Relaxed point defects in WSb2O6 (P-1)

Each is one defect in a periodic cell, named by the atoms that it adds and removes. Nearby atoms may have rearranged, and its site needn't be the most stable one. Unless it was free, the lattice is the bulk crystal's, which may come from another functional.

One O vacancy (O47Sb16W8, charge +2), loosely relaxed in r2SCAN:
71
Lattice="-6.615 7.4343 0.0112 -3.3973 -3.0828 -9.1683 -8.326 -7.4691 0.1432" pbc="T T T"
W -9.087 -4.788 -9.086
W -5.221 -1.395 -9.08
W -9.784 -8.472 -9.029
W -8.914 -1.013 -9.014
O -5.087 -3.123 -8.579
O -10.66 -1.009 -8.582
O -8.403 0.66 -8.567
O -11.5 -8.476 -8.482
O -9.261 -6.84 -8.513
O -7.331 -4.826 -8.535
O -12.589 -3.073 -8.513
O -14.851 -4.574 -8.277
O -9.04 2.958 -7.463
O -15.775 -1.96 -7.425
O -8.392 -1.828 -7.365
O -5.565 -0.761 -7.357
O -13.067 -0.674 -7.419
O -11.758 1.841 -7.351
O -12.585 -5.455 -7.26
O -9.807 -4.526 -7.342
Sb -14.499 -3.194 -6.564
Sb -13.37 0.998 -6.396
Sb -6.972 -2.62 -6.073
Sb -9.51 4.416 -6.095
Sb -11.155 -6.288 -5.997
Sb -10.37 -2.996 -6.047
Sb -6.261 0.701 -6.025
Sb -10.174 1.088 -5.946
O -7.668 3.997 -5.378
O -8.627 -3.249 -5.098
O -7 -0.895 -5.06
O -11.919 0.509 -5.121
O -4.498 0.548 -5.114
O -10.277 2.867 -5.066
O -11.13 -4.559 -5.002
O -6.36 -3.669 -3.977
O -3.864 -2.228 -3.958
O -7.116 1.4 -3.967
O -8.103 -5.997 -3.91
O -13.708 -3.755 -3.888
O -11.273 -2.255 -3.864
O -9.702 0.14 -3.898
O -10.61 -7.278 -3.823
Sb -8.069 -4.209 -3.059
Sb -3.994 -0.423 -3.131
Sb -7.056 3.213 -3.106
Sb -4.638 -3.818 -2.98
Sb -7.95 -0.127 -2.956
Sb -11.988 -3.895 -2.94
Sb -11.386 -0.501 -2.944
Sb -8.899 -7.457 -2.82
O -2.538 -1.192 -1.672
O -8.528 1.379 -1.658
O -5.777 2.421 -1.664
O -6.679 -5.017 -1.633
O -5.345 -2.378 -1.626
O -9.427 -6.052 -1.524
O -12.676 -2.405 -1.49
O -10.034 -1.239 -1.538
O -11.006 1.661 -0.495
O -9.084 3.736 -0.531
O -6.854 5.379 -0.515
O -7.724 -2.078 -0.389
O -13.318 -0.025 -0.438
O -5.767 0.001 -0.423
O -3.538 1.665 -0.437
O -10 -3.72 -0.31
W -8.62 5.421 -0.116
W -9.279 1.696 0.015
W -9.459 -2.05 0.056
W -13.215 -1.712 0.136

One Sb vacancy (O48Sb15W8, charge -3), loosely relaxed in r2SCAN:
71
Lattice="-6.615 7.4343 0.0112 -3.3973 -3.0828 -9.1683 -8.326 -7.4691 0.1432" pbc="T T T"
W -9.049 -4.807 -9.066
W -9.738 -8.499 -8.981
W -12.694 -1.392 -9.027
W -8.874 -1.055 -9.029
O -5.031 -3.114 -8.66
O -7.329 -4.741 -8.567
O -12.532 -3.145 -8.57
O -10.623 -1.033 -8.599
O -8.364 0.612 -8.589
O -11.486 -8.484 -8.511
O -9.251 -6.83 -8.529
O -14.807 -4.755 -8.522
O -8.95 2.941 -7.481
O -15.833 -1.9 -7.357
O -8.362 -1.878 -7.396
O -12.999 -0.803 -7.399
O -5.558 -0.744 -7.435
O -11.698 1.971 -7.404
O -12.547 -5.526 -7.291
O -9.774 -4.498 -7.335
Sb -10.385 -2.996 -6.051
Sb -6.219 0.697 -6.117
Sb -9.461 4.37 -6.13
Sb -11.154 -6.314 -5.99
Sb -6.963 -2.662 -6.037
Sb -10.503 1.056 -6.01
Sb -14.422 -2.446 -5.923
O -7.727 4.052 -5.24
O -8.662 -3.157 -5.065
O -6.94 -0.905 -5.131
O -4.487 0.555 -5.145
O -10.309 2.857 -5.116
O -11.15 -4.555 -5.033
O -14.801 -0.872 -4.934
O -11.951 0.567 -4.832
O -8.198 -5.802 -4.001
O -7.101 1.38 -3.955
O -13.806 -3.723 -3.857
O -6.396 -3.571 -3.919
O -11.382 -2.216 -3.94
O -3.849 -2.245 -3.945
O -9.614 0.068 -3.903
O -10.575 -7.314 -3.837
Sb -8.68 -7.518 -3.189
Sb -11.407 -0.371 -3.123
Sb -4.657 -3.831 -2.998
Sb -3.868 -0.483 -3
Sb -7.157 3.133 -3.037
Sb -8.085 -4.187 -2.937
Sb -12.075 -3.812 -2.913
Sb -7.944 -0.123 -2.863
O -2.546 -1.275 -1.661
O -8.483 1.41 -1.686
O -5.749 2.414 -1.687
O -9.412 -5.949 -1.57
O -6.662 -5.024 -1.641
O -12.789 -2.42 -1.578
O -5.276 -2.394 -1.623
O -9.904 -1.293 -1.61
O -5.808 -0.018 -0.459
O -11.02 1.64 -0.465
O -3.542 1.618 -0.508
O -9.084 3.695 -0.481
O -6.827 5.32 -0.528
O -9.978 -3.726 -0.364
O -7.666 -2.127 -0.398
O -13.274 -0.012 -0.42
W -9.428 -2.045 0.014
W -1.784 1.684 -0.032
W -8.564 5.37 -0.033
W -13.137 -1.714 0.123

One Sb vacancy (O48Sb15W8, charge -2, atomic moments summing to 0.8 μB), loosely relaxed in r2SCAN:
71
Lattice="-6.615 7.4343 0.0112 -3.3973 -3.0828 -9.1683 -8.326 -7.4691 0.1432" pbc="T T T"
W -9.03 -4.795 -9.09
W -5.167 -1.36 -9.122
W -12.669 -1.382 -9.018
W -8.842 -1.056 -9.034
W -9.701 -8.487 -8.93
O -4.993 -3.087 -8.671
O -14.792 -4.764 -8.567
O -7.294 -4.714 -8.625
O -12.5 -3.131 -8.575
O -10.594 -1.017 -8.65
O -8.353 0.623 -8.629
O -11.467 -8.462 -8.502
O -9.227 -6.803 -8.526
O -11.668 1.978 -7.458
O -8.934 2.934 -7.505
O -9.753 -4.49 -7.366
O -8.332 -1.87 -7.417
O -12.903 -0.737 -7.418
O -5.54 -0.714 -7.431
O -12.572 -5.487 -7.312
O -15.822 -1.817 -7.268
Sb -9.492 4.361 -6.177
Sb -10.389 -2.997 -6.079
Sb -11.225 -6.3 -6.032
Sb -6.973 -2.717 -6.013
Sb -6.31 0.714 -6.012
Sb -10.503 1.045 -6.027
Sb -14.441 -2.502 -5.717
O -7.781 4.055 -5.23
O -11.169 -4.55 -5.068
O -8.679 -3.19 -5.082
O -6.957 -0.952 -5.123
O -4.537 0.581 -5.138
O -10.326 2.851 -5.147
O -12.008 0.599 -4.901
O -14.591 -1.07 -4.417
O -3.862 -2.259 -3.972
O -11.446 -2.209 -4.003
O -7.143 1.31 -3.965
O -10.646 -7.298 -3.863
O -8.161 -5.862 -3.92
O -13.835 -3.842 -3.922
O -6.398 -3.608 -3.933
O -9.7 0.089 -3.921
Sb -11.532 -0.359 -3.208
Sb -8.889 -7.413 -3.008
Sb -4.647 -3.856 -3.022
Sb -12.097 -3.816 -2.957
Sb -3.94 -0.521 -3.005
Sb -7.177 3.028 -2.959
Sb -8.049 -4.208 -2.879
Sb -8.057 -0.188 -2.853
O -5.25 -2.387 -1.654
O -2.463 -1.191 -1.736
O -8.456 1.425 -1.716
O -5.691 2.38 -1.723
O -9.357 -5.974 -1.591
O -6.628 -5 -1.61
O -12.813 -2.403 -1.623
O -9.896 -1.261 -1.623
O -6.818 5.361 -0.576
O -5.786 -0.011 -0.485
O -3.494 1.635 -0.505
O -9.068 3.721 -0.541
O -9.93 -3.737 -0.401
O -7.655 -2.11 -0.423
O -13.249 0.014 -0.404
O -11.003 1.65 -0.425
W -8.552 5.379 -0.063
W -9.419 -2.038 -0.014
W -13.122 -1.708 0.092

One W vacancy (O48Sb16W7, charge -6), loosely relaxed in r2SCAN:
71
Lattice="-6.615 7.4343 0.0112 -3.3973 -3.0828 -9.1683 -8.326 -7.4691 0.1432" pbc="T T T"
W -16.65 -4.95 -9.011
W -9.762 -8.585 -8.949
O -8.313 0.642 -8.702
O -12.474 -3.119 -8.55
O -4.916 -3.057 -8.641
O -10.687 -0.935 -8.579
O -11.518 -8.375 -8.503
O -14.877 -4.727 -8.501
O -7.038 -4.511 -8.542
O -9.084 -7.133 -8.281
O -8.415 -1.853 -7.42
O -13.078 -0.774 -7.366
O -5.598 -0.752 -7.429
O -11.636 1.799 -7.375
O -12.653 -5.529 -7.284
O -15.918 -2.096 -7.277
O -8.96 2.832 -7.339
O -9.955 -4.698 -6.965
Sb -11.092 -6.207 -6.064
Sb -7.05 -2.607 -6.107
Sb -13.644 0.727 -6.069
Sb -6.206 0.74 -6.133
Sb -10.21 1.122 -6.137
Sb -9.495 4.433 -6.147
Sb -10.443 -3.084 -6.012
Sb -14.448 -2.654 -6
O -4.545 0.596 -5.166
O -7.761 4.18 -5.155
O -14.47 -0.863 -5.111
O -7.007 -0.863 -5.133
O -11.906 0.473 -5.127
O -10.284 2.845 -5.148
O -8.663 -3.137 -5.036
O -11.335 -4.541 -4.882
O -3.677 -2.278 -4.127
O -6.32 -3.733 -4.003
O -7.992 -5.982 -3.888
O -13.879 -3.58 -3.866
O -9.687 0.118 -3.856
O -7.162 1.467 -3.911
O -10.503 -7.349 -3.847
O -11.334 -2.242 -3.834
Sb -4.553 -3.767 -3.005
Sb -7.2 3.257 -3.005
Sb -8.847 -7.561 -2.879
Sb -7.943 -4.245 -2.93
Sb -3.949 -0.63 -2.917
Sb -11.387 -0.49 -2.909
Sb -7.945 -0.111 -2.923
Sb -12.163 -3.834 -2.849
O -5.065 -2.154 -2.052
O -2.357 -1.278 -1.772
O -12.741 -2.249 -1.653
O -5.744 2.706 -1.736
O -9.381 -6.018 -1.605
O -6.58 -4.978 -1.599
O -10.003 -1.213 -1.599
O -8.528 1.396 -1.65
O -5.887 0.321 -0.757
O -7.85 -2.262 -0.465
O -3.514 1.588 -0.503
O -9.203 3.68 -0.476
O -6.827 5.373 -0.461
O -10.095 -3.752 -0.397
O -10.994 1.514 -0.434
O -13.365 -0.041 -0.316
W -9.494 -2.079 0.038
W -1.783 1.712 -0.003
W -5.569 1.835 0.029
W -8.752 5.4 0
W -9.267 1.677 0.077

One W vacancy (O48Sb16W7, charge -5, atomic moments summing to 0.8 μB), loosely relaxed in r2SCAN:
71
Lattice="-6.615 7.4343 0.0112 -3.3973 -3.0828 -9.1683 -8.326 -7.4691 0.1432" pbc="T T T"
W -16.648 -4.946 -9.008
W -9.764 -8.58 -8.939
O -8.308 0.64 -8.712
O -7.042 -4.507 -8.58
O -4.911 -3.056 -8.647
O -10.681 -0.952 -8.595
O -11.519 -8.37 -8.489
O -14.876 -4.734 -8.486
O -12.487 -3.12 -8.534
O -9.091 -7.143 -8.232
O -8.422 -1.875 -7.438
O -13.068 -0.761 -7.37
O -5.606 -0.766 -7.421
O -11.637 1.807 -7.388
O -15.93 -2.111 -7.269
O -8.965 2.82 -7.34
O -12.656 -5.566 -7.248
O -9.946 -4.774 -6.888
Sb -9.477 4.428 -6.178
Sb -7.058 -2.625 -6.127
Sb -13.651 0.738 -6.084
Sb -6.218 0.708 -6.124
Sb -10.224 1.12 -6.123
Sb -11.135 -6.192 -6.01
Sb -10.45 -3.104 -5.968
Sb -14.446 -2.643 -5.992
O -7.76 4.169 -5.161
O -7.012 -0.886 -5.141
O -14.495 -0.841 -5.119
O -11.916 0.478 -5.127
O -4.52 0.503 -5.129
O -10.294 2.855 -5.141
O -8.669 -3.143 -5.03
O -11.382 -4.551 -4.864
O -3.642 -2.274 -4.139
O -6.319 -3.727 -4.009
O -10.531 -7.287 -3.881
O -7.998 -5.961 -3.884
O -13.886 -3.569 -3.861
O -9.684 0.113 -3.861
O -7.139 1.446 -3.907
O -11.329 -2.255 -3.847
Sb -4.552 -3.756 -3.045
Sb -3.913 -0.649 -2.959
Sb -7.209 3.249 -3.019
Sb -8.834 -7.535 -2.882
Sb -7.939 -4.228 -2.917
Sb -11.381 -0.498 -2.917
Sb -7.946 -0.121 -2.914
Sb -12.19 -3.827 -2.814
O -5.068 -2.097 -2.109
O -2.348 -1.24 -1.798
O -12.732 -2.227 -1.656
O -8.539 1.383 -1.651
O -5.74 2.733 -1.742
O -9.372 -6.009 -1.609
O -6.574 -4.953 -1.584
O -9.999 -1.228 -1.591
O -5.85 0.34 -0.823
O -3.503 1.594 -0.516
O -9.192 3.687 -0.491
O -6.823 5.385 -0.48
O -10.083 -3.75 -0.384
O -7.843 -2.248 -0.423
O -10.997 1.526 -0.428
O -13.36 -0.035 -0.31
W -9.495 -2.073 0.048
W -1.779 1.713 -0.003
W -5.565 1.838 0.015
W -8.744 5.4 -0.003
W -9.27 1.674 0.077

One interstitial O atom (O49Sb16W8, charge -2), loosely relaxed in r2SCAN:
73
Lattice="-6.615 7.4343 0.0112 -3.3973 -3.0828 -9.1683 -8.326 -7.4691 0.1432" pbc="T T T"
W -9.097 -4.767 -9.088
W -9.706 -8.529 -9.006
W -16.564 -4.836 -8.998
W -8.876 -1.079 -8.975
O -11.456 -8.5 -8.57
O -9.219 -6.85 -8.598
O -7.359 -4.75 -8.558
O -12.564 -3.164 -8.573
O -5.067 -3.108 -8.624
O -8.391 0.61 -8.557
O -14.823 -4.83 -8.501
O -10.605 -1.045 -8.481
O -5.454 -0.725 -7.474
O -12.549 -5.53 -7.381
O -9.88 -4.578 -7.444
O -15.794 -1.876 -7.359
O -8.238 -1.894 -7.411
O -13.027 -0.799 -7.352
O -11.759 1.892 -7.353
O -8.936 3.017 -7.434
Sb -6.85 -2.76 -6.054
Sb -13.736 0.625 -6.092
Sb -6.159 0.654 -6.103
Sb -9.564 4.49 -6.128
Sb -11.103 -6.108 -6.047
Sb -14.485 -2.72 -5.957
Sb -10.27 -2.668 -5.78
Sb -10.301 1.106 -5.808
O -8.516 -3.493 -5.19
O -4.434 0.69 -5.153
O -7.851 4.237 -5.174
O -6.678 -1.012 -5.084
O -10.407 2.999 -5.08
O -11.142 -4.443 -4.973
O -9.348 -0.992 -4.999
O -14.479 -0.949 -5.044
O -12.051 0.48 -5.036
O -7.327 1.322 -4.072
O -6.313 -3.713 -3.971
O -3.868 -2.16 -3.984
O -8.001 -6.076 -3.911
O -13.927 -3.797 -3.861
O -11.441 -2.203 -3.884
O -10.524 -7.345 -3.826
O -10.056 0.756 -3.504
Sb -8.297 -0.354 -3.388
Sb -7.983 -4.317 -3.002
Sb -4.568 -3.764 -2.975
Sb -3.87 -0.433 -3.006
Sb -8.808 -7.624 -2.9
Sb -12.167 -3.867 -2.944
Sb -11.595 -0.414 -2.881
Sb -7.257 2.975 -2.931
O -6.596 -5.077 -1.676
O -5.325 -2.329 -1.684
O -2.524 -1.26 -1.657
O -5.791 2.381 -1.654
O -9.356 -6.103 -1.6
O -12.841 -2.426 -1.563
O -10.122 -1.257 -1.631
O -8.397 1.431 -1.555
O -9.928 -3.76 -0.469
O -7.736 -2.079 -0.532
O -5.777 0.03 -0.454
O -10.97 1.601 -0.492
O -3.502 1.675 -0.524
O -6.857 5.343 -0.45
O -13.233 -0.042 -0.413
O -9.111 3.696 -0.446
W -9.465 -2.065 -0.042
W -1.768 1.68 -0.023
W -8.609 5.359 0.019
W -9.233 1.629 0.051

One interstitial O atom (O49Sb16W8, charge -1, atomic moments summing to 0.8 μB), loosely relaxed in r2SCAN:
73
Lattice="-6.615 7.4343 0.0112 -3.3973 -3.0828 -9.1683 -8.326 -7.4691 0.1432" pbc="T T T"
W -9.097 -4.774 -9.081
W -9.699 -8.545 -8.977
W -16.554 -4.873 -8.964
W -8.864 -1.104 -8.991
O -11.449 -8.518 -8.561
O -9.225 -6.86 -8.569
O -7.352 -4.78 -8.572
O -5.059 -3.138 -8.63
O -8.373 0.58 -8.558
O -12.539 -3.177 -8.532
O -10.597 -1.063 -8.505
O -14.821 -4.858 -8.449
O -8.219 -1.936 -7.457
O -5.453 -0.761 -7.472
O -9.854 -4.534 -7.406
O -13.029 -0.8 -7.361
O -8.942 2.929 -7.392
O -12.557 -5.568 -7.347
O -15.8 -1.904 -7.335
O -11.765 1.849 -7.33
Sb -13.792 0.633 -6.155
Sb -6.112 0.659 -6.157
Sb -9.524 4.46 -6.13
Sb -11.079 -6.129 -6.041
Sb -6.873 -2.734 -6.029
Sb -14.459 -2.716 -5.926
Sb -10.345 -2.712 -5.859
Sb -10.449 1.122 -5.797
O -9.286 -0.581 -5.375
O -7.824 4.214 -5.156
O -8.586 -3.223 -5.074
O -6.674 -0.983 -5.094
O -14.519 -0.921 -5.053
O -4.404 0.649 -5.148
O -10.362 2.962 -5.062
O -11.169 -4.426 -5.017
O -12.146 0.492 -5.04
O -7.322 1.383 -4.071
O -6.327 -3.725 -3.95
O -3.878 -2.186 -3.994
O -8.057 -6.011 -3.939
O -11.324 -2.168 -3.876
O -10.519 -7.35 -3.833
O -13.889 -3.74 -3.842
Sb -8.333 -0.255 -3.517
O -10.152 0.729 -3.509
Sb -3.881 -0.436 -3.06
Sb -8.777 -7.6 -2.951
Sb -7.977 -4.305 -2.929
Sb -12.122 -3.849 -2.935
Sb -4.588 -3.769 -2.941
Sb -7.224 3.018 -2.916
Sb -11.625 -0.446 -2.771
O -6.575 -5.117 -1.66
O -5.356 -2.355 -1.668
O -2.525 -1.302 -1.661
O -5.753 2.37 -1.676
O -9.338 -6.103 -1.598
O -12.789 -2.422 -1.554
O -10.155 -1.247 -1.556
O -8.413 1.392 -1.574
O -7.731 -2.093 -0.489
O -5.779 0.008 -0.472
O -10.97 1.565 -0.476
O -3.488 1.65 -0.545
O -9.926 -3.769 -0.447
O -13.232 -0.079 -0.359
O -9.098 3.672 -0.449
O -6.848 5.304 -0.436
W -9.464 -2.079 -0.012
W -9.224 1.6 0.045
W -1.762 1.647 -0.033
W -8.608 5.344 -0.02

One interstitial Sb atom (O48Sb17W8, charge +5), loosely relaxed in r2SCAN:
73
Lattice="-6.615 7.4343 0.0112 -3.3973 -3.0828 -9.1683 -8.326 -7.4691 0.1432" pbc="T T T"
W -8.94 -1.139 -9.109
W -9.859 -8.764 -9.046
W -8.188 2.428 -8.971
O -5.136 -2.968 -8.665
O -7.41 -4.746 -8.594
O -8.371 0.575 -8.557
O -11.505 -8.445 -8.5
O -9.076 -6.893 -8.548
O -14.772 -4.85 -8.467
O -12.469 -3.141 -8.549
O -10.612 -1.112 -8.519
O -9.886 -4.588 -7.491
O -8.195 -1.92 -7.543
O -5.698 -0.61 -7.543
O -13.108 -0.744 -7.388
O -12.495 -5.569 -7.34
O -8.844 2.896 -7.281
O -15.718 -1.598 -7.24
O -12.001 2.211 -7.035
Sb -14.763 0.097 -6.786
Sb -6.59 -2.219 -6.394
Sb -10.021 -3.153 -6.129
Sb -11.154 -6.285 -5.981
Sb -6.253 0.995 -5.953
Sb -9.491 4.407 -6.004
Sb -10.385 1.088 -5.925
Sb -14.292 -2.818 -5.661
O -8.099 -3.697 -5.588
Sb -6.765 -5.266 -5.424
O -7.094 -0.689 -5.231
O -11.004 -4.549 -5.053
O -4.47 0.575 -5.129
O -7.749 4.156 -5.079
O -14.598 -0.925 -4.996
O -10.187 2.835 -4.972
O -12.074 0.8 -4.867
O -6.195 -3.981 -4.034
O -3.795 -2.271 -3.975
O -7.162 1.493 -3.964
O -10.513 -7.361 -3.855
O -8.025 -5.897 -3.907
O -9.764 0.16 -3.941
O -13.879 -3.622 -3.797
O -11.473 -2.118 -3.849
Sb -3.872 -0.487 -3.068
Sb -8.748 -7.629 -3.016
Sb -4.466 -3.902 -2.985
Sb -8.002 -0.104 -3.017
Sb -11.407 -0.415 -2.855
Sb -7.286 3.219 -2.946
Sb -12.097 -3.703 -2.841
Sb -8.199 -4.317 -2.627
O -5.329 -2.404 -1.756
O -9.268 -5.889 -1.69
O -8.517 1.438 -1.678
O -5.824 2.478 -1.683
O -6.63 -4.981 -1.587
O -2.471 -1.294 -1.626
O -9.965 -1.223 -1.586
O -12.894 -2.353 -1.478
O -3.53 1.701 -0.695
O -9.911 -3.705 -0.499
O -7.676 -2.166 -0.516
O -5.802 0.002 -0.548
O -10.982 1.547 -0.461
O -9.039 3.725 -0.297
O -13.249 -0.023 -0.175
O -6.895 5.395 -0.173
W -5.705 -1.75 -0.068
W -1.862 1.807 -0.093
W -9.4 -2.026 0.026
W -9.281 1.636 0.047
W -8.668 5.453 0.035

One interstitial Sb atom (O48Sb17W8, charge +3), loosely relaxed in r2SCAN:
73
Lattice="-6.615 7.4343 0.0112 -3.3973 -3.0828 -9.1683 -8.326 -7.4691 0.1432" pbc="T T T"
W -5.17 -1.369 -9.156
W -12.601 -1.428 -9.066
W -8.872 -1.039 -9.092
W -9.64 -8.495 -8.916
O -11.399 -8.465 -8.57
O -7.338 -4.642 -8.637
O -5.007 -3.069 -8.619
O -10.614 -0.974 -8.639
O -8.349 0.605 -8.628
O -9.176 -6.827 -8.478
O -14.841 -4.82 -8.549
O -12.523 -3.125 -8.535
O -8.312 -1.961 -7.549
O -5.501 -0.667 -7.479
O -8.87 2.905 -7.469
O -12.959 -0.741 -7.354
O -11.699 1.956 -7.412
O -12.58 -5.54 -7.31
O -9.535 -4.413 -7.331
O -15.772 -1.953 -7.325
Sb -7.752 -3.688 -6.723
Sb -9.233 4.431 -6.261
Sb -6.275 0.751 -6.056
Sb -11.186 -6.311 -5.958
Sb -13.678 0.637 -5.983
Sb -10.283 1.203 -6.05
Sb -14.247 -2.723 -5.884
Sb -10.647 -2.828 -5.748
Sb -5.492 -2.359 -5.361
O -4.501 0.498 -5.158
O -10.23 2.978 -5.165
O -7.615 4.087 -5.191
O -8.859 -3.219 -5.053
O -11.326 -4.558 -5.026
O -14.386 -0.95 -4.997
O -6.783 -0.893 -4.993
O -11.939 0.593 -5.037
O -7.172 1.443 -3.994
O -10.55 -7.284 -3.851
O -7.978 -6 -3.918
O -13.808 -3.679 -3.869
O -6.258 -3.627 -3.904
O -11.341 -2.276 -3.867
O -4.085 -2.133 -3.867
O -9.674 0.105 -3.921
Sb -7.191 3.194 -3.049
Sb -8.81 -7.544 -2.879
Sb -8.041 -4.307 -2.868
Sb -11.318 -0.469 -2.928
Sb -3.854 -0.337 -2.935
Sb -7.947 -0.115 -2.944
Sb -12.118 -3.94 -2.848
Sb -4.648 -4.007 -2.712
O -5.713 2.429 -1.755
O -6.44 -4.956 -1.679
O -2.453 -1.199 -1.722
O -9.286 -5.972 -1.617
O -5.25 -2.452 -1.592
O -12.752 -2.403 -1.621
O -9.929 -1.252 -1.604
O -8.507 1.408 -1.649
O -5.877 -0.012 -0.573
O -3.478 1.644 -0.562
O -9.93 -3.73 -0.455
O -9.144 3.752 -0.506
O -6.85 5.38 -0.511
O -13.248 -0.024 -0.427
O -10.95 1.655 -0.437
O -7.701 -2.073 -0.334
W -5.96 -1.719 -0.068
W -13.352 -1.743 0.012
W -8.725 5.409 -0.02
W -9.712 -2.048 0.11

One interstitial Sb atom (O48Sb17W8, charge +4, atomic moments summing to 0.8 μB), loosely relaxed in r2SCAN:
73
Lattice="-6.615 7.4343 0.0112 -3.3973 -3.0828 -9.1683 -8.326 -7.4691 0.1432" pbc="T T T"
W -5.162 -1.376 -9.156
W -8.878 -1.034 -9.097
W -13.119 -5.128 -9.036
W -12.604 -1.419 -9.044
W -9.64 -8.489 -8.912
O -4.994 -3.087 -8.659
O -11.398 -8.455 -8.583
O -7.321 -4.612 -8.619
O -10.613 -0.981 -8.61
O -8.358 0.606 -8.624
O -9.17 -6.819 -8.483
O -14.847 -4.808 -8.521
O -12.522 -3.114 -8.509
O -8.28 -1.971 -7.546
O -8.888 2.919 -7.478
O -9.535 -4.423 -7.352
O -5.454 -0.744 -7.426
O -11.703 1.946 -7.43
O -12.564 -5.528 -7.304
O -15.806 -1.953 -7.312
O -12.998 -0.706 -7.337
Sb -7.746 -3.714 -6.806
Sb -9.257 4.45 -6.287
Sb -10.289 1.217 -6.057
Sb -13.667 0.68 -5.955
Sb -6.258 0.718 -6.049
Sb -11.172 -6.304 -5.945
Sb -14.272 -2.689 -5.888
Sb -10.591 -2.825 -5.74
Sb -5.541 -2.434 -5.346
O -10.308 3.019 -5.207
O -7.651 4.129 -5.19
O -8.764 -3.287 -5.097
O -4.492 0.557 -5.128
O -11.287 -4.541 -5.025
O -14.433 -0.901 -5.013
O -6.732 -0.923 -4.971
O -11.936 0.603 -5.035
O -7.184 1.446 -4
O -10.558 -7.277 -3.853
O -7.966 -6.023 -3.913
O -13.815 -3.651 -3.868
O -6.257 -3.667 -3.888
O -11.286 -2.289 -3.853
O -4.116 -2.133 -3.946
O -9.68 0.118 -3.906
Sb -7.2 3.206 -3.068
Sb -3.881 -0.34 -2.973
Sb -8.824 -7.566 -2.891
Sb -8.06 -4.337 -2.854
Sb -12.116 -3.942 -2.861
Sb -11.313 -0.48 -2.909
Sb -7.961 -0.092 -2.915
Sb -4.659 -4.04 -2.684
O -6.433 -4.953 -1.68
O -2.474 -1.229 -1.748
O -5.733 2.427 -1.741
O -9.274 -5.971 -1.622
O -12.727 -2.4 -1.615
O -5.214 -2.443 -1.596
O -9.932 -1.24 -1.578
O -8.521 1.418 -1.625
O -5.88 -0.017 -0.572
O -3.47 1.657 -0.547
O -9.151 3.747 -0.505
O -6.841 5.363 -0.535
O -9.947 -3.731 -0.418
O -7.711 -2.082 -0.359
O -13.247 -0.022 -0.428
O -10.956 1.651 -0.422
W -5.983 -1.727 -0.091
W -8.688 5.401 -0.053
W -13.335 -1.739 0.01

One interstitial W atom (O48Sb16W9, charge +6), loosely relaxed in r2SCAN:
73
Lattice="-6.615 7.4343 0.0112 -3.3973 -3.0828 -9.1683 -8.326 -7.4691 0.1432" pbc="T T T"
W -12.588 -1.354 -9.06
W -9.634 -8.47 -9.008
W -8.88 -0.977 -9.033
W -13.163 -5.121 -8.918
O -4.995 -3.201 -8.772
O -7.281 -4.608 -8.679
O -12.678 -3.047 -8.581
O -10.663 -0.951 -8.645
O -8.465 0.684 -8.578
O -11.397 -8.565 -8.548
O -9.232 -6.824 -8.494
O -14.904 -4.794 -8.537
O -11.72 1.785 -7.605
O -8.993 3.1 -7.577
O -15.66 -1.967 -7.474
O -8.39 -1.888 -7.46
O -13.046 -0.681 -7.412
O -9.375 -4.399 -7.316
O -12.609 -5.275 -7.173
Sb -7.576 -3.596 -6.85
O -5.135 -1.502 -6.881
Sb -8.901 4.761 -6.496
Sb -10.424 1.512 -6.125
Sb -13.71 0.699 -6.016
Sb -11.261 -6.267 -5.918
Sb -10.522 -2.835 -5.758
Sb -14.016 -2.763 -5.698
Sb -6.439 0.673 -5.722
O -10.914 3.467 -5.663
O -7.478 3.963 -5.365
W -5.339 -2.407 -5.309
O -8.703 -3.28 -5.072
O -11.956 0.674 -5.107
O -11.168 -4.54 -4.958
O -14.42 -0.901 -4.987
O -4.593 0.776 -4.987
O -6.675 -1.152 -4.85
O -4.056 -1.853 -4.146
O -8.02 -5.914 -3.98
O -6.243 -3.607 -3.956
O -10.555 -7.19 -3.901
O -11.292 -2.304 -3.875
O -9.658 0.009 -3.86
O -7.146 1.295 -3.934
O -13.751 -3.712 -3.826
Sb -8.084 -4.08 -3.202
Sb -8.767 -7.531 -3.04
Sb -3.848 -0.203 -2.958
Sb -7.159 3.085 -2.988
Sb -11.31 -0.518 -2.906
Sb -12.026 -3.947 -2.826
Sb -8.081 -0.275 -2.716
Sb -4.747 -4.205 -2.464
O -2.476 -1.259 -1.867
O -6.496 -4.919 -1.731
O -8.481 1.409 -1.666
O -5.671 2.414 -1.717
O -9.452 -6.045 -1.594
O -5.232 -2.464 -1.602
O -12.698 -2.399 -1.632
O -9.897 -1.334 -1.565
O -9.208 3.72 -0.7
O -6.855 5.343 -0.662
O -13.246 -0.001 -0.554
O -10.973 1.827 -0.618
O -5.85 0.016 -0.537
O -3.432 1.745 -0.282
O -7.71 -2.004 -0.216
W -8.73 5.373 -0.2
O -9.901 -3.797 -0.057
W -13.396 -1.696 -0.056
W -5.953 -1.692 -0.063
W -1.649 1.602 -0.043
